Relaxed structures: Pm-3m NdZn(111) on P-3m1 BaMg2P2(0001)

3 cells of NdZn(111) on 4 of BaMg2P2(0001), with [11-2] along [11-20]; the film is strained by −2.7% and −2.7% in the plane and +2.9% along its normal. The learned potential PET-MAD placed the film on the substrate, for up to three pairs of terminations. DFT then relaxed up to 6 Å on each side of the interface, with the rest of the substrate held and the rest of the film rigid, and the same atoms of each slab alone.

The interface (12 Ba, 24 Mg, 18 Nd, 24 P and 18 Zn atoms), relaxed in r2SCAN+rVV10:
96
Lattice="8.7 0 0 -4.35 7.5345 0 0 0 48" pbc="T T F"
Mg 2.169 1.257 6.839
Mg 6.519 1.257 6.839
Mg -0.006 5.025 6.839
Mg 4.344 5.025 6.839
P -0.004 2.511 7.391
P 4.346 2.511 7.391
P -2.179 6.279 7.391
P 2.171 6.279 7.391
Ba 0.001 0.003 9.572
Ba 4.351 0.003 9.572
Ba -2.174 3.77 9.572
Ba 2.176 3.77 9.572
P 2.175 1.256 11.657
P 6.525 1.256 11.657
P 0 5.023 11.657
P 4.35 5.023 11.657
Mg 0 2.511 12.416
Mg 4.35 2.511 12.416
Mg -2.175 6.279 12.416
Mg 2.175 6.279 12.416
Mg 2.175 1.256 14.274
Mg 6.525 1.256 14.274
Mg 0 5.023 14.274
Mg 4.35 5.023 14.274
P 0 2.511 15.033
P 4.35 2.511 15.033
P -2.175 6.279 15.033
P 2.175 6.279 15.033
Ba 0 0 17.134
Ba 4.35 0 17.134
Ba -2.175 3.767 17.134
Ba 2.175 3.767 17.134
P 2.175 1.256 19.236
P 6.525 1.256 19.236
P 0 5.023 19.236
P 4.35 5.023 19.236
Mg 0 2.511 19.995
Mg 4.35 2.511 19.995
Mg -2.175 6.279 19.995
Mg 2.175 6.279 19.995
Mg 2.175 1.256 21.852
Mg 6.525 1.256 21.852
Mg 0 5.023 21.852
Mg 4.35 5.023 21.852
P 0 2.511 22.611
P 4.35 2.511 22.611
P -2.175 6.279 22.611
P 2.175 6.279 22.611
Ba -0.027 7.516 24.638
Ba 2.138 3.728 24.743
Ba -2.153 3.877 24.744
Ba -4.3 7.503 24.699
P 6.521 1.397 26.63
P 2.235 1.115 26.846
P 4.219 4.96 26.98
P 0.072 4.915 27.09
Mg 2.109 6.427 27.294
Mg 4.276 2.429 27.445
Mg 0.188 2.273 27.675
Nd -2.127 3.901 28.94
Mg 4.634 6.729 28.913
Nd -0.695 7.191 28.995
Zn 6.768 0.922 29.075
Nd 2.333 4.19 29.417
Zn 4.584 2.168 30.596
Zn -0.186 4.828 31.034
Nd 0.8 1.752 31.204
Nd 1.915 7.213 31.606
Nd 5.389 5.258 31.776
Zn -1.123 7.348 32.209
Zn 6.87 2.714 32.4
Zn 2.36 4.347 32.502
Nd 4.133 2.293 33.688
Nd -0.161 4.866 33.909
Nd 4.251 7.41 34.008
Zn 1.309 2.365 34.695
Zn 5.659 4.876 34.695
Zn 1.309 7.388 34.695
Nd 7.109 2.365 35.78
Nd 2.759 4.876 35.78
Nd -1.591 7.388 35.78
Zn 4.215 2.362 37.033
Zn -0.135 4.873 37.033
Zn 4.215 7.385 37.033
Nd 1.314 2.356 37.991
Nd 5.664 4.867 37.991
Nd 1.314 7.379 37.991
Zn 7.111 2.347 39.366
Zn 2.761 4.858 39.366
Zn -1.589 7.37 39.366
Nd 4.211 2.344 40.551
Nd -0.139 4.855 40.551
Nd 4.211 7.367 40.551
Zn 1.31 2.344 40.93
Zn 5.66 4.855 40.93
Zn 1.31 7.367 40.93

The strained slab of Pm-3m NdZn(111) alone (18 Nd and 18 Zn atoms), relaxed in r2SCAN+rVV10:
36
Lattice="8.7 0 0 -4.35 7.5345 0 0 0 25.6" pbc="T T F"
Nd 7.147 2.299 7.186
Nd 2.809 4.818 7.191
Nd -1.549 7.343 7.188
Zn -0.085 4.847 8.227
Zn 4.269 7.36 8.244
Zn 4.27 2.334 8.252
Nd 1.337 2.297 9.346
Nd 5.698 4.807 9.347
Nd 1.341 7.307 9.348
Zn 7.134 2.282 10.278
Zn 2.796 4.796 10.284
Zn -1.565 7.316 10.281
Nd 4.244 2.296 11.518
Nd -0.106 4.808 11.512
Nd 4.243 7.319 11.518
Zn 1.345 2.298 12.424
Zn 5.695 4.81 12.424
Zn 1.345 7.321 12.424
Nd 7.146 2.298 13.509
Nd 2.796 4.81 13.509
Nd -1.555 7.321 13.509
Zn 4.252 2.296 14.763
Zn -0.098 4.807 14.763
Zn 4.252 7.319 14.763
Nd 1.351 2.289 15.72
Nd 5.701 4.801 15.72
Nd 1.351 7.312 15.72
Zn 7.147 2.28 17.096
Zn 2.797 4.792 17.096
Zn -1.553 7.303 17.096
Nd 4.248 2.277 18.281
Nd -0.102 4.789 18.281
Nd 4.248 7.3 18.281
Zn 1.347 2.277 18.659
Zn 5.697 4.789 18.659
Zn 1.347 7.3 18.659

The interface (12 Ba, 24 Mg, 18 Nd, 24 P and 18 Zn atoms), relaxed in r2SCAN+rVV10:
96
Lattice="8.7 0 0 -4.35 7.5345 0 0 0 48" pbc="T T F"
Mg 2.169 1.257 6.882
Mg 6.519 1.257 6.882
Mg -0.006 5.025 6.882
Mg 4.344 5.025 6.882
P -0.004 2.511 7.434
P 4.346 2.511 7.434
P -2.179 6.279 7.434
P 2.171 6.279 7.434
Ba 0.001 0.003 9.615
Ba 4.351 0.003 9.615
Ba -2.174 3.77 9.615
Ba 2.176 3.77 9.615
P 2.175 1.256 11.7
P 6.525 1.256 11.7
P 0 5.023 11.7
P 4.35 5.023 11.7
Mg 0 2.511 12.459
Mg 4.35 2.511 12.459
Mg -2.175 6.279 12.459
Mg 2.175 6.279 12.459
Mg 2.175 1.256 14.316
Mg 6.525 1.256 14.316
Mg 0 5.023 14.316
Mg 4.35 5.023 14.316
P 0 2.511 15.075
P 4.35 2.511 15.075
P -2.175 6.279 15.075
P 2.175 6.279 15.075
Ba 0 0 17.177
Ba 4.35 0 17.177
Ba -2.175 3.767 17.177
Ba 2.175 3.767 17.177
P 2.175 1.256 19.278
P 6.525 1.256 19.278
P 0 5.023 19.278
P 4.35 5.023 19.278
Mg 0 2.511 20.037
Mg 4.35 2.511 20.037
Mg -2.175 6.279 20.037
Mg 2.175 6.279 20.037
Mg 2.175 1.256 21.895
Mg 6.525 1.256 21.895
Mg 0 5.023 21.895
Mg 4.35 5.023 21.895
P 0 2.511 22.654
P 4.35 2.511 22.654
P -2.175 6.279 22.654
P 2.175 6.279 22.654
Ba 2.173 3.775 24.673
Ba 6.494 3.777 24.75
Ba 0.064 7.522 24.798
Ba 4.333 7.501 24.758
P 2.359 1.288 26.852
P 4.243 4.993 26.919
P -0.174 5.072 26.861
P 6.643 1.098 27.12
Mg 0.051 2.514 27.413
Mg 4.585 2.576 27.625
Mg -2.511 6.418 27.711
Mg 1.935 4.689 28.171
Zn 3.397 6.962 28.576
Zn -1.089 4.568 29.171
Nd 0.225 7.35 29.206
Zn 2.315 2.063 29.278
Nd 4.423 4.585 30.1
Nd -0.746 1.837 30.321
Zn -2.831 7.263 30.416
Zn 1.12 4.375 30.723
Zn 5.24 1.884 31.322
Nd 2.65 6.852 31.967
Nd -1.572 4.715 32.103
Nd 2.416 2.005 32.221
Zn -0.209 7.169 33.08
Zn 4.099 4.446 33.283
Zn -0.415 1.991 33.361
Nd 5.496 1.996 34.241
Nd 1.146 4.508 34.241
Nd -3.204 7.019 34.241
Zn 2.596 1.996 35.326
Zn -1.754 4.508 35.326
Zn 2.596 7.019 35.326
Nd -0.301 1.991 36.434
Nd 4.049 4.502 36.434
Nd -0.301 7.014 36.434
Zn 5.501 1.991 37.691
Zn 1.151 4.503 37.691
Zn -3.199 7.014 37.691
Nd 2.597 1.982 38.688
Nd -1.753 4.494 38.688
Nd 2.597 7.005 38.688
Zn -0.298 1.977 39.812
Zn 4.052 4.489 39.812
Zn -0.298 7 39.812
Nd 5.502 1.97 40.887
Nd 1.152 4.482 40.887
Nd -3.198 6.993 40.887

The strained slab of Pm-3m NdZn(111) alone (18 Nd and 18 Zn atoms), relaxed in r2SCAN+rVV10:
36
Lattice="8.7 0 0 -4.35 7.5345 0 0 0 25.6" pbc="T T F"
Zn 2.363 2.43 7.006
Zn -1.166 4.454 7.003
Zn 2.334 6.473 6.997
Nd -0.497 1.535 7.621
Nd 4.513 4.447 7.649
Nd -0.512 7.333 7.646
Zn 1.167 4.439 8.163
Zn 5.507 1.916 9.019
Zn -3.183 6.938 9.053
Nd 2.494 2.117 9.877
Nd -1.509 4.412 9.871
Nd 2.52 6.791 9.882
Zn -0.37 1.765 10.91
Zn 4.24 4.425 10.864
Zn -0.384 7.086 10.864
Nd 5.516 1.918 12.039
Nd 1.166 4.429 12.039
Nd -3.184 6.941 12.039
Zn 2.616 1.918 13.124
Zn -1.734 4.429 13.124
Zn 2.616 6.941 13.124
Nd -0.282 1.912 14.232
Nd 4.069 4.424 14.232
Nd -0.282 6.935 14.232
Zn 5.521 1.913 15.49
Zn 1.171 4.424 15.49
Zn -3.179 6.936 15.49
Nd 2.617 1.904 16.487
Nd -1.733 4.415 16.487
Nd 2.617 6.927 16.487
Zn -0.278 1.899 17.61
Zn 4.072 4.41 17.61
Zn -0.278 6.922 17.61
Nd 5.521 1.892 18.686
Nd 1.171 4.404 18.686
Nd -3.179 6.915 18.686
